Relaxed structures from a DFT study of F on O's site in amorphous In-Ga-Zn oxide (In:Ga:Zn = 1:3:2)

They can include metastable forms and reference structures, such as a clean host or a free molecule. Learned potentials proposed many of the starting structures, and made any amorphous part.

A periodic cell (FGa36In12O95Zn24, charge +1), relaxed in r2SCAN:
168
Lattice="12.8426 0 0 0 12.8426 0 0 0 12.8426" pbc="T T T"
O 8.323 11.76 0.055
In 2.266 3.124 0.165
O 7.06 1.333 0.327
Ga 5.952 2.833 0.327
Zn 12.046 3.205 0.301
O 4.009 8.598 0.256
Ga 10.117 12.104 0.304
In 3.511 6.484 0.447
Zn 10.146 7.74 0.381
O 6.353 9.851 0.432
In 8.858 2.544 0.505
Zn 0.13 6.026 0.533
O 7.303 4.04 0.7
O 0.718 12.116 0.732
O 10.427 3.811 0.93
O 2.228 1.295 1.234
O 1.638 6.971 1.211
O 4.398 2.984 1.261
O 0.689 4.128 1.318
In 7.297 6.067 1.345
O 9.714 9.386 1.297
In 4.407 10.471 1.261
Ga 7.097 12.572 1.284
O 11.299 6.514 1.356
Zn 1.055 8.696 1.541
Zn 7.794 9.48 1.72
O 5.293 12.464 1.856
Zn 4.078 1.177 2.038
O 10.772 11.993 2.001
Ga 10.491 5.124 2.242
O 4.196 5.768 2.273
O 6.972 7.804 2.371
O 2.513 10.192 2.375
Ga 1.02 11.278 2.364
Zn 0.826 1.428 2.503
O 8.964 1.523 2.47
O 12.646 9.876 2.461
Ga 10.842 10.13 2.488
O 7.722 11.461 2.653
O 8.787 5.474 2.769
Zn 5.073 4.051 2.896
Ga 10.562 0.702 3.013
O 11.915 1.906 2.968
Zn 0.552 4.943 3.047
O 6.295 2.469 3.327
O 5.054 9.762 3.255
O 1.14 12.633 3.571
Zn 5.98 11.41 3.671
O 11.534 4.725 3.78
Ga 3.262 6.147 3.786
O 3.461 1.738 3.854
Ga 8.051 2.212 3.927
O 1.447 6.348 3.942
Zn 5.845 7.927 3.872
F 1.155 3.216 4.118
O 6.309 5.279 4.218
O 10.108 10.031 4.156
Zn 8.861 11.548 4.359
O 3.757 4.48 4.533
Ga 8.133 5.199 4.5
In 3.328 9.74 4.451
Ga 2.593 0.15 4.645
Zn 11.899 2.966 4.614
O 4.413 12.29 4.622
O 10.158 0.146 4.679
O 3.949 7.59 4.728
In 5.432 1.278 4.856
O 8.899 3.539 4.886
O 11.782 7.558 4.904
Ga 0.76 7.597 5.135
O 1.373 9.323 5.101
Ga 2.829 3.021 5.3
O 7.174 11.401 5.306
Zn 10.973 5.859 5.359
O 7.502 1.338 5.505
O 6.907 8.311 5.524
Ga 10.845 9.018 5.47
O 9.095 6.321 5.607
Ga 5.373 4.624 5.726
O 2.426 11.483 5.833
O 2.23 1.329 6.018
O 4.801 2.827 6.183
Ga 6.461 9.934 6.204
O 4.628 10.039 6.211
Zn 11.1 0.242 6.363
Ga 0.793 10.742 6.404
O 12.003 2.257 6.463
Ga 8.287 7.657 6.566
O 11.979 9.86 6.633
O 1.456 6.987 6.729
Zn 3.444 7.223 6.664
Ga 4.107 11.75 6.726
Zn 8.096 2.998 6.769
O 1.877 3.694 6.823
O 6.948 4.58 6.796
O 11.965 5.093 6.83
O 9.582 8.923 6.828
O 5.349 0.269 6.958
O 4.485 5.617 7.029
O 12.794 12.382 7.022
In 7.571 12.669 7.137
Ga 1.018 2.031 7.193
O 9.6 12.316 7.36
Ga 11.319 3.588 7.676
Ga 5.286 1.919 7.818
Ga 0.507 5.847 7.833
O 7.103 10.584 7.799
Zn 10.169 10.573 7.775
O 9.528 3.492 8.04
Zn 3.256 4.436 8.124
O 7.114 1.821 8.206
O 7.466 7.495 8.225
O 1.221 10.154 8.214
O 3.787 8.245 8.262
In 6.295 5.761 8.353
Zn 12.531 8.914 8.356
O 3.659 11.545 8.51
Ga 2.963 9.847 8.673
O 1.074 1.395 8.902
O 4.14 2.858 8.875
O 12.367 7.11 8.88
O 1.786 5.287 9.046
In 0.114 12.228 9.111
O 12.149 3.722 9.271
O 11.474 10.357 9.301
In 7.05 9.26 9.367
Ga 9.088 4.089 9.727
O 4.706 5.768 9.698
O 11.521 0.886 9.896
Ga 4.184 7.561 9.942
O 7.469 5.052 10.023
O 5.341 0.701 10.14
Ga 12.818 2.273 10.133
Zn 7.155 1.507 10.189
O 8.508 0.049 10.251
O 10.043 5.551 10.336
Ga 11.585 6.536 10.449
O 3.528 9.72 10.415
O 8.789 9.908 10.454
In 4.439 11.676 10.539
Ga 4.266 2.13 10.553
O 5.885 8.061 10.617
O 6.305 10.855 10.571
Ga 9.951 1.072 10.742
Ga 1.802 5.699 10.803
Ga 10.573 9.712 10.784
O 8.886 2.643 10.882
O 1.053 12.051 10.983
Zn 8.463 6.395 11.066
O 2.765 7.252 11.099
Ga 7.899 11.412 11.148
Zn 5.696 5.085 11.219
O 5.586 3.152 11.387
O 10.9 8.021 11.36
O 0.085 5.801 11.466
O 2.884 1.615 11.572
O 0.38 2.522 11.896
Zn 2.483 9.091 11.859
O 2.885 4.81 12.037
O 11.12 11.036 12.013
Ga 0.132 11.015 12.208
Ga 2.134 0.103 12.466
Ga 5.81 8.303 12.469
O 0.757 9.359 12.515
O 3.552 11.729 12.487
O 10.251 1.028 12.604
O 5.636 6.38 12.725
O 8.32 7.184 12.704

A periodic cell (FGa36In12O95Zn24, charge +1), relaxed in HSE06:
168
Lattice="12.8426 0 0 0 12.8426 0 0 0 12.8426" pbc="T T T"
O 8.305 11.754 0.047
In 2.254 3.126 0.146
Ga 5.954 2.838 0.336
Zn 12.048 3.215 0.313
O 3.99 8.596 0.255
Ga 10.094 12.102 0.305
O 7.063 1.341 0.364
Zn 10.165 7.738 0.391
O 6.33 9.838 0.435
In 8.85 2.541 0.538
Zn 0.14 6.024 0.524
In 3.511 6.482 0.461
O 7.302 4.042 0.712
O 0.732 12.119 0.734
O 10.418 3.803 0.937
O 2.227 1.307 1.211
O 1.641 6.983 1.19
O 4.402 2.984 1.265
O 0.689 4.134 1.316
In 7.31 6.074 1.335
O 9.719 9.386 1.301
In 4.394 10.466 1.258
Ga 7.069 12.555 1.27
O 11.308 6.496 1.359
Zn 1.065 8.709 1.526
Zn 7.791 9.466 1.707
O 5.273 12.451 1.84
Zn 4.071 1.186 2.038
O 10.752 11.997 1.997
Ga 10.486 5.119 2.243
O 4.187 5.77 2.281
O 6.978 7.791 2.372
O 2.514 10.182 2.372
Ga 1.029 11.271 2.358
Zn 0.83 1.397 2.489
O 8.979 1.549 2.494
O 12.645 9.886 2.454
Ga 10.844 10.137 2.485
O 7.707 11.467 2.643
O 8.786 5.474 2.768
Zn 5.056 4.046 2.907
Ga 10.561 0.702 3.018
O 11.928 1.884 2.975
Zn 0.544 4.951 3.051
O 6.284 2.458 3.336
O 5.036 9.762 3.251
O 1.167 12.621 3.56
Zn 5.97 11.405 3.666
O 11.525 4.723 3.782
Ga 3.264 6.146 3.795
O 3.455 1.739 3.859
Ga 8.035 2.213 3.934
O 1.453 6.365 3.927
Zn 5.848 7.936 3.87
F 1.155 3.245 4.13
O 6.307 5.266 4.241
O 10.119 10.025 4.151
Zn 8.859 11.537 4.343
O 3.754 4.482 4.545
Ga 8.13 5.201 4.492
In 3.328 9.729 4.453
Ga 2.598 0.15 4.65
Zn 11.919 2.962 4.607
O 4.417 12.306 4.621
O 10.163 0.13 4.674
O 3.948 7.59 4.731
In 5.423 1.283 4.859
O 8.868 3.54 4.892
O 11.793 7.562 4.919
Ga 0.77 7.6 5.133
O 1.387 9.323 5.11
Ga 2.825 3.019 5.301
O 7.173 11.392 5.299
Zn 10.973 5.867 5.367
O 7.488 1.327 5.499
O 6.915 8.321 5.52
Ga 10.855 9.022 5.468
O 9.084 6.315 5.611
Ga 5.371 4.622 5.741
O 2.429 11.489 5.838
O 2.206 1.333 6.003
O 4.796 2.822 6.18
Ga 6.456 9.934 6.201
O 4.628 10.048 6.194
Zn 11.092 0.235 6.365
Ga 0.801 10.743 6.419
O 12.008 2.264 6.467
Ga 8.289 7.663 6.56
O 11.987 9.86 6.63
O 1.461 6.974 6.718
Zn 3.448 7.216 6.674
Ga 4.108 11.749 6.727
Zn 8.1 3.002 6.774
O 1.889 3.681 6.83
O 6.926 4.559 6.83
O 11.968 5.099 6.84
O 9.589 8.92 6.819
O 5.343 0.268 6.956
O 4.488 5.613 7.041
O 12.781 12.367 7.042
In 7.565 12.66 7.108
Ga 1.016 2.035 7.194
O 9.582 12.308 7.351
Ga 11.324 3.592 7.676
Ga 5.294 1.921 7.803
Ga 0.511 5.856 7.836
O 7.091 10.581 7.793
Zn 10.171 10.572 7.776
O 9.536 3.496 8.041
Zn 3.258 4.419 8.131
O 7.114 1.793 8.191
O 7.455 7.503 8.212
O 1.232 10.153 8.215
O 3.79 8.255 8.263
In 6.306 5.764 8.358
Zn 12.534 8.928 8.359
O 3.681 11.538 8.512
Ga 2.968 9.853 8.678
O 1.06 1.392 8.897
O 4.16 2.84 8.881
O 12.376 7.12 8.878
O 1.789 5.289 9.046
In 0.102 12.245 9.119
O 12.159 3.712 9.263
O 11.471 10.361 9.306
In 7.049 9.263 9.358
Ga 9.094 4.09 9.725
O 4.73 5.777 9.696
O 11.523 0.889 9.919
Ga 4.189 7.557 9.93
O 7.485 5.065 10.023
Ga 12.819 2.274 10.134
O 5.356 0.691 10.193
Zn 7.175 1.473 10.161
O 8.531 0.036 10.264
O 10.063 5.545 10.319
Ga 11.591 6.545 10.441
O 3.52 9.735 10.416
O 8.79 9.901 10.442
In 4.453 11.666 10.541
Ga 4.283 2.124 10.562
O 5.876 8.082 10.61
O 6.315 10.851 10.56
Ga 9.951 1.081 10.756
Ga 1.805 5.707 10.8
Ga 10.573 9.717 10.786
O 8.885 2.64 10.865
O 1.033 12.065 10.984
Zn 8.499 6.392 11.064
O 2.773 7.252 11.078
Ga 7.905 11.402 11.137
Zn 5.708 5.093 11.22
O 5.564 3.169 11.412
O 10.896 8.024 11.35
O 0.091 5.82 11.454
O 2.879 1.625 11.559
Zn 2.471 9.075 11.843
O 0.374 2.54 11.89
O 11.112 11.04 12.019
O 2.865 4.826 12.056
Ga 0.123 11.033 12.213
Ga 2.143 0.107 12.453
Ga 5.775 8.31 12.456
O 0.754 9.381 12.508
O 3.555 11.733 12.476
O 10.224 1.026 12.616
O 5.635 6.396 12.728
O 8.355 7.15 12.713

A periodic cell (FGa36In12O95Zn24, charge -1), relaxed in r2SCAN:
168
Lattice="12.8426 0 0 0 12.8426 0 0 0 12.8426" pbc="T T T"
O 8.305 11.827 0.073
O 7.002 1.371 0.234
O 4.025 8.615 0.214
Ga 5.861 2.841 0.348
In 2.174 3.13 0.251
Zn 11.977 3.202 0.328
Zn 10.113 7.754 0.332
O 6.346 9.892 0.332
Ga 10.118 12.085 0.271
In 3.538 6.477 0.393
In 8.809 2.558 0.504
Zn 0.186 5.989 0.63
O 0.71 12.094 0.684
O 7.214 4.032 0.791
O 10.353 3.826 0.96
O 1.692 7.033 1.098
O 9.699 9.419 1.21
In 4.437 10.51 1.236
O 2.13 1.31 1.344
O 4.346 2.952 1.346
O 11.295 6.552 1.251
O 0.61 4.126 1.371
In 7.246 6.096 1.357
Ga 7.158 12.709 1.384
Zn 1.142 8.749 1.488
Zn 7.768 9.537 1.652
O 5.298 12.546 1.895
O 10.776 11.936 1.959
Zn 3.965 1.186 2.23
Ga 10.496 5.216 2.205
O 4.248 5.793 2.216
O 6.862 7.883 2.278
O 2.51 10.243 2.325
O 8.72 1.29 2.428
O 12.681 9.878 2.398
Ga 10.877 10.07 2.41
Ga 1.012 11.334 2.36
O 7.672 11.391 2.627
Zn 0.689 1.509 2.672
O 8.81 5.672 2.72
O 11.681 1.913 2.925
Zn 5.091 4.058 2.894
Ga 10.438 0.591 2.996
O 5.017 9.856 3.26
O 6.169 2.339 3.439
Zn 0.643 4.468 3.363
O 1.065 12.659 3.576
O 11.506 4.754 3.717
Ga 3.271 6.156 3.708
Zn 5.926 11.536 3.694
O 1.451 6.317 3.798
Zn 5.787 8.019 3.81
Ga 7.934 2.101 3.974
O 3.206 1.786 4.058
O 6.372 5.191 4.082
O 10.139 9.881 4.063
Zn 8.846 11.331 4.266
Ga 8.187 5.193 4.446
In 3.278 9.86 4.445
Zn 11.041 2.998 4.503
O 9.006 3.499 4.49
O 3.828 4.516 4.52
O 3.935 7.634 4.647
O 10.064 12.81 4.64
Ga 2.228 3.377 4.84
O 4.493 12.384 4.751
O 11.847 7.492 4.85
Ga 2.277 0.348 4.961
In 5.207 1.429 5.087
Ga 0.827 7.494 5.07
O 1.385 9.235 5.097
O 7.189 11.286 5.266
Zn 11.043 5.823 5.352
Ga 10.867 8.905 5.412
F 0.966 1.587 5.532
O 9.165 6.371 5.497
O 6.813 8.256 5.523
O 7.584 1.452 5.699
Ga 5.45 4.644 5.663
O 2.314 11.472 5.713
Ga 6.339 9.887 6.195
Zn 11.062 0.336 6.338
O 11.177 2.272 6.258
O 4.527 10.142 6.256
O 5.139 2.954 6.431
Ga 0.765 10.659 6.379
Ga 8.28 7.649 6.496
O 7.178 4.768 6.572
Zn 3.497 7.25 6.562
O 11.989 9.715 6.62
O 3.189 0.855 6.66
O 2.212 3.607 6.739
O 1.519 6.841 6.672
O 9.563 8.93 6.723
Ga 4.101 11.98 6.734
O 12.017 5.023 6.805
Zn 7.993 2.996 6.955
O 4.659 5.72 6.96
O 12.674 12.232 7.038
In 7.676 12.494 6.99
O 5.668 0.243 7.199
O 9.649 12.272 7.416
Ga 11.273 3.5 7.598
Ga 2.222 2.028 7.663
O 7.119 10.471 7.742
Zn 10.34 10.542 7.657
Ga 0.522 5.774 7.831
Ga 5.344 1.898 8.004
O 9.478 3.624 8.086
Zn 3.445 4.617 8.071
O 1.296 10.054 8.139
O 7.566 7.482 8.213
O 3.857 8.211 8.195
In 6.454 5.715 8.281
Zn 12.612 8.859 8.381
O 3.663 11.567 8.506
O 6.957 2.471 8.625
Ga 3.059 9.838 8.569
O 3.8 2.686 8.84
O 12.425 7.054 8.892
O 1.151 1.389 8.975
O 1.825 5.181 9.024
In 0.121 12.268 9.075
O 12.135 3.71 9.185
O 11.526 10.302 9.282
In 7.096 9.256 9.359
O 4.766 5.692 9.579
Ga 9.088 4.111 9.785
O 11.519 0.913 9.892
Ga 4.238 7.506 9.859
O 5.266 0.754 10.139
Ga 12.81 2.31 10.102
O 7.496 5.125 10.074
O 8.463 0.138 10.301
O 3.553 9.693 10.347
Zn 7.103 1.592 10.352
O 10.078 5.546 10.413
Ga 11.624 6.523 10.475
O 8.777 9.959 10.496
O 6.305 10.902 10.494
In 4.414 11.673 10.512
Ga 4.159 2.144 10.598
O 5.908 8.04 10.571
Ga 10.568 9.729 10.744
Ga 9.956 1.11 10.77
Ga 1.813 5.647 10.786
O 1.063 12.054 10.935
O 8.95 2.71 10.999
O 2.832 7.187 11.02
Zn 8.525 6.481 11.06
Zn 5.747 5.099 11.167
Ga 7.858 11.464 11.17
O 10.855 8.023 11.3
O 5.484 3.182 11.404
O 0.128 5.817 11.493
O 2.831 1.631 11.676
Zn 2.507 9.036 11.779
O 0.316 2.587 11.879
O 2.868 4.76 12.047
O 11.135 11.047 11.967
Ga 0.155 11 12.14
Ga 5.823 8.307 12.433
O 0.779 9.344 12.427
Ga 2.122 0.109 12.531
O 3.556 11.749 12.476
O 10.256 1.03 12.634
O 5.636 6.378 12.663
O 8.254 7.244 12.695

A periodic cell (FGa36In12O95Zn24, charge -1), relaxed in HSE06:
168
Lattice="12.8426 0 0 0 12.8426 0 0 0 12.8426" pbc="T T T"
O 8.263 11.793 0.014
In 2.16 3.128 0.218
O 3.987 8.608 0.205
O 7.008 1.361 0.306
Zn 11.99 3.223 0.326
Zn 10.129 7.763 0.343
Ga 10.066 12.072 0.274
Ga 5.872 2.838 0.354
In 3.525 6.476 0.411
O 6.296 9.873 0.369
In 8.81 2.546 0.563
Zn 0.19 6 0.628
O 0.721 12.101 0.686
O 7.218 4.036 0.775
O 10.357 3.826 0.949
O 1.687 7.054 1.097
O 9.698 9.43 1.217
In 4.381 10.484 1.242
O 2.131 1.33 1.318
In 7.26 6.1 1.339
O 11.296 6.546 1.261
Ga 7.04 12.603 1.278
O 4.365 2.953 1.353
O 0.621 4.132 1.359
Zn 1.134 8.774 1.484
Zn 7.759 9.507 1.645
O 5.229 12.5 1.858
O 10.739 11.95 1.954
Zn 3.947 1.196 2.207
Ga 10.494 5.207 2.199
O 4.236 5.804 2.223
O 6.889 7.858 2.306
O 2.494 10.233 2.334
O 12.671 9.913 2.401
Ga 10.871 10.093 2.414
Ga 1.019 11.351 2.361
O 8.839 1.413 2.483
O 7.645 11.427 2.593
Zn 0.762 1.552 2.732
O 8.799 5.627 2.71
Zn 5.09 4.064 2.901
Ga 10.486 0.618 3.001
O 11.744 1.918 2.965
O 4.99 9.844 3.265
O 6.205 2.348 3.434
Zn 0.634 4.48 3.355
O 1.137 12.671 3.571
O 11.495 4.759 3.718
Ga 3.268 6.159 3.718
Zn 5.911 11.517 3.683
O 1.453 6.316 3.812
Zn 5.787 8.013 3.818
Ga 7.966 2.129 3.985
O 3.228 1.788 4.058
O 6.368 5.193 4.105
O 10.126 9.882 4.057
Zn 8.849 11.363 4.23
Ga 8.183 5.205 4.444
Zn 11.05 3.005 4.517
O 3.827 4.524 4.521
In 3.277 9.842 4.468
O 8.997 3.526 4.589
O 10.105 12.796 4.627
O 3.931 7.626 4.663
O 4.502 12.404 4.75
Ga 2.255 3.374 4.838
O 11.848 7.506 4.86
Ga 2.35 0.325 4.962
In 5.251 1.429 5.052
Ga 0.825 7.495 5.077
O 1.392 9.229 5.105
O 7.198 11.287 5.244
Zn 11.033 5.84 5.349
Ga 10.867 8.922 5.408
O 9.151 6.38 5.494
O 6.824 8.267 5.522
F 1.024 1.523 5.612
O 7.584 1.442 5.689
Ga 5.448 4.655 5.675
O 2.33 11.46 5.726
Ga 6.356 9.894 6.183
O 4.551 10.159 6.242
Zn 11.066 0.336 6.34
O 11.202 2.273 6.27
O 5.145 2.945 6.385
Ga 0.777 10.662 6.4
Ga 8.281 7.656 6.498
O 7.156 4.784 6.605
Zn 3.483 7.228 6.582
O 11.993 9.724 6.611
O 3.239 0.841 6.675
O 2.223 3.58 6.735
O 1.507 6.83 6.674
O 9.575 8.921 6.726
O 12 5.037 6.808
Ga 4.137 11.977 6.754
Zn 7.996 3.017 6.944
O 4.638 5.697 6.981
In 7.685 12.488 6.964
O 12.668 12.213 7.075
O 5.695 0.235 7.215
O 9.641 12.266 7.4
Ga 2.195 1.986 7.622
Ga 11.265 3.511 7.597
O 7.126 10.469 7.732
Zn 10.345 10.542 7.661
Ga 0.506 5.776 7.84
Ga 5.333 1.912 7.948
O 9.478 3.612 8.1
Zn 3.426 4.578 8.081
O 1.314 10.022 8.128
O 7.551 7.483 8.205
O 3.873 8.216 8.194
In 6.443 5.722 8.296
Zn 12.611 8.865 8.375
O 3.696 11.548 8.516
O 6.93 2.478 8.603
Ga 3.066 9.835 8.575
O 3.817 2.648 8.838
O 12.418 7.059 8.895
O 1.137 1.39 8.96
O 1.817 5.185 9.025
In 0.085 12.294 9.097
O 12.154 3.72 9.163
In 7.088 9.246 9.337
O 11.53 10.304 9.288
O 4.774 5.697 9.59
Ga 9.079 4.111 9.791
O 11.511 0.94 9.907
Ga 4.233 7.5 9.853
Ga 12.813 2.327 10.087
O 7.497 5.134 10.076
O 5.291 0.715 10.23
O 8.479 0.145 10.268
Zn 7.109 1.585 10.302
O 10.085 5.539 10.404
O 3.54 9.691 10.351
O 8.788 9.956 10.435
Ga 11.619 6.527 10.472
O 6.311 10.867 10.492
In 4.428 11.646 10.524
Ga 4.18 2.115 10.596
O 5.894 8.054 10.564
Ga 10.57 9.728 10.74
Ga 9.948 1.129 10.781
Ga 1.807 5.652 10.785
O 1.023 12.067 10.939
O 8.933 2.71 10.997
O 2.824 7.186 11.002
Zn 8.543 6.473 11.064
Ga 7.879 11.463 11.09
Zn 5.746 5.095 11.176
O 10.845 8.024 11.295
O 5.466 3.181 11.422
O 0.125 5.833 11.489
O 2.823 1.632 11.656
Zn 2.47 9.019 11.759
O 0.314 2.613 11.858
O 11.11 11.048 11.973
O 2.847 4.78 12.066
Ga 0.13 11.02 12.155
Ga 5.769 8.32 12.414
O 0.758 9.367 12.428
Ga 2.122 0.109 12.515
O 3.536 11.734 12.461
O 10.209 1.012 12.636
O 5.627 6.398 12.668
O 8.286 7.218 12.707
